Relaxed surfaces of Mg2Pt2SbTe (P-4m2)

Miller indices refer to the conventional cell with roughly a = 4.4 Å, c = 6.3 Å. A slab's termination, or an adsorbate's site, needn't be the most stable one. Unless it was free, the lattice is the bulk crystal's, which may come from another functional.

A (101) slab (4 Mg, 4 Pt, 2 Sb and 2 Te atoms), relaxed in RPBE with the first 8 atoms held:
12
Lattice="4.5381 0 0 0 7.8904 0 0 0 19.8886" pbc="T T F"
Pt 2.269 1.282 8.061
Pt 0 5.303 8.115
Mg 0 2.64 9.016
Mg 2.269 6.585 9.016
Te 2.269 1.335 10.872
Sb 0 5.28 10.872
Pt 0 2.693 11.827
Pt 2.269 6.563 11.774
Te 2.269 3.942 7.232
Sb 0 7.883 7.226
Mg 0 0.017 12.557
Mg 2.269 3.984 12.571

A (101) slab (4 Mg, 4 Pt, 2 Sb and 2 Te atoms), relaxed in RPBE with the first 6 atoms held:
12
Lattice="4.5381 0 0 0 7.8904 0 0 0 19.8886" pbc="T T F"
Te 2.269 3.942 5.982
Sb 0 7.883 5.976
Pt 2.269 1.282 6.811
Pt 0 5.303 6.865
Mg 0 2.64 7.766
Mg 2.269 6.585 7.766
Te 2.269 1.302 9.674
Sb 0 5.279 9.676
Pt 0 2.668 10.493
Pt 2.269 6.537 10.516
Mg 2.269 3.954 11.29
Mg 0 7.885 11.327

A (101) slab (4 Mg, 4 Pt, 2 Sb and 2 Te atoms), relaxed in RPBE with the first 6 atoms held:
12
Lattice="4.5381 0 0 0 7.8904 0 0 0 19.8886" pbc="T T F"
Mg 0 0.017 6.081
Mg 2.269 3.984 6.067
Pt 0 2.693 6.811
Pt 2.269 6.563 6.865
Te 2.269 1.335 7.766
Sb 0 5.28 7.766
Mg 0 2.666 9.679
Mg 2.269 6.593 9.674
Pt 2.269 1.304 10.533
Pt 0 5.324 10.478
Sb 0 0.015 11.407
Te 2.269 3.957 11.412

A (101) slab with H added as an adsorbate (1 H, 8 Mg, 8 Pt, 4 Sb and 4 Te atoms), relaxed in RPBE with the first 12 atoms held:
25
Lattice="-9.0762 0 0 -4.5381 -7.8904 0 0 0 19.8886" pbc="T T F"
Te -11.345 -3.948 5.982
Te -6.807 -3.948 5.982
Sb -9.076 -0.007 5.976
Sb -4.538 -0.007 5.976
Pt -11.345 -6.608 6.811
Pt -6.807 -6.608 6.811
Pt -9.076 -2.587 6.865
Pt -4.538 -2.587 6.865
Mg -9.076 -5.25 7.766
Mg -4.538 -5.25 7.766
Mg -6.807 -1.305 7.766
Mg -2.269 -1.305 7.766
Te -11.325 -6.567 9.614
Te -6.827 -6.567 9.614
Sb -9.076 -2.588 9.665
Sb -4.538 -2.619 9.652
Pt -9.076 -5.187 10.495
Pt -6.813 -1.327 10.494
Pt -2.263 -1.327 10.494
Pt -4.538 -5.137 10.698
Mg -9.076 -7.867 11.3
Mg -4.538 -7.859 11.31
Mg -6.832 -3.9 11.325
Mg -2.245 -3.9 11.325
H -4.538 -5.924 12.173

A (101) slab with H added as an adsorbate (1 H, 8 Mg, 8 Pt, 4 Sb and 4 Te atoms), relaxed in RPBE with the first 12 atoms held:
25
Lattice="-9.0762 0 0 -4.5381 -7.8904 0 0 0 19.8886" pbc="T T F"
Mg -9.076 -7.874 6.081
Mg -4.538 -7.874 6.081
Mg -6.807 -3.907 6.067
Mg -2.269 -3.907 6.067
Pt -9.076 -5.197 6.811
Pt -4.538 -5.197 6.811
Pt -6.807 -1.328 6.865
Pt -2.269 -1.328 6.865
Te -11.345 -6.555 7.766
Te -6.807 -6.555 7.766
Sb -9.076 -2.61 7.766
Sb -4.538 -2.61 7.766
Mg -2.269 -1.318 9.639
Mg -9.101 -5.25 9.698
Mg -4.514 -5.25 9.698
Mg -6.807 -1.308 9.687
Pt -6.807 -6.583 10.49
Pt -9.07 -2.59 10.462
Pt -4.545 -2.59 10.462
Pt -11.346 -6.643 10.654
Te -6.807 -3.939 11.39
Te -2.269 -3.896 11.378
Sb -4.463 -0.035 11.378
Sb -0.075 -0.034 11.379
H -11.344 -6.812 12.228

A (112) slab (8 Mg, 8 Pt, 4 Sb and 4 Te atoms), relaxed in RPBE:
24
Lattice="6.4178 0 0 0 9.1024 0 0 0 21.2119" pbc="T T F"
Te 3.184 2.274 7.061
Sb 3.162 6.828 7.086
Mg 0.102 6.826 7.334
Mg 0.125 2.292 7.387
Pt 1.641 4.585 7.403
Pt 1.692 9.074 7.414
Pt 4.747 6.824 9.396
Mg 3.208 0.032 9.532
Te 6.352 0.023 9.453
Pt 4.74 2.334 9.482
Mg 3.192 4.574 9.514
Sb 6.361 4.582 9.468
Sb 3.152 2.31 11.744
Mg 6.401 2.318 11.698
Pt 1.532 4.558 11.73
Mg 6.417 6.86 11.68
Pt 1.538 0.068 11.816
Te 3.143 6.87 11.759
Pt 4.85 2.308 13.809
Mg 3.334 4.6 13.825
Pt 4.901 6.921 13.798
Mg 3.31 0.066 13.878
Sb 6.371 0.064 14.126
Te 6.393 4.618 14.151

A (112) slab with H added as an adsorbate (1 H, 8 Mg, 8 Pt, 4 Sb and 4 Te atoms), relaxed in RPBE with the first 12 atoms held:
25
Lattice="6.4178 0 0 0 9.1024 0 0 0 21.2119" pbc="T T F"
Te 3.184 2.274 5.811
Sb 3.162 6.828 5.836
Mg 0.125 2.292 6.137
Mg 0.102 6.826 6.084
Pt 1.641 4.585 6.153
Pt 1.692 9.074 6.164
Pt 4.747 6.824 8.146
Te 6.352 0.023 8.203
Pt 4.74 2.334 8.232
Sb 6.361 4.582 8.218
Mg 3.208 0.032 8.282
Mg 3.192 4.574 8.264
Mg 0.015 6.846 10.412
Pt 1.518 0.101 10.526
Sb 3.135 2.298 10.481
Pt 1.532 4.519 10.467
Te 3.125 6.86 10.483
Mg 6.315 2.334 10.563
Pt 4.871 6.888 12.495
Mg 3.279 4.588 12.625
Mg 3.203 0.008 12.659
Sb 6.312 0.088 12.8
Pt 4.669 2.21 12.78
Te 0.01 4.641 12.851
H 3.504 2.946 13.746

A (112) slab with H added as an adsorbate (1 H, 8 Mg, 8 Pt, 4 Sb and 4 Te atoms), relaxed in RPBE with the first 12 atoms held:
25
Lattice="6.4178 0 0 0 9.1024 0 0 0 21.2119" pbc="T T F"
Te 3.184 2.274 5.811
Sb 3.162 6.828 5.836
Mg 0.125 2.292 6.137
Mg 0.102 6.826 6.084
Pt 1.641 4.585 6.153
Pt 1.692 9.074 6.164
Pt 4.747 6.824 8.146
Te 6.352 0.023 8.203
Pt 4.74 2.334 8.232
Sb 6.361 4.582 8.218
Mg 3.208 0.032 8.282
Mg 3.192 4.574 8.264
Mg 6.413 2.308 10.439
Te 3.123 6.852 10.439
Sb 3.138 2.306 10.501
Pt 1.525 4.584 10.47
Pt 1.539 0.035 10.552
Mg 6.312 6.866 10.567
Pt 4.857 2.239 12.528
Mg 3.308 4.589 12.596
Mg 3.294 0.003 12.653
Sb 6.415 0.031 12.855
Te -0.001 4.617 12.853
Pt 4.821 6.797 12.898
H 3.561 7.426 13.778
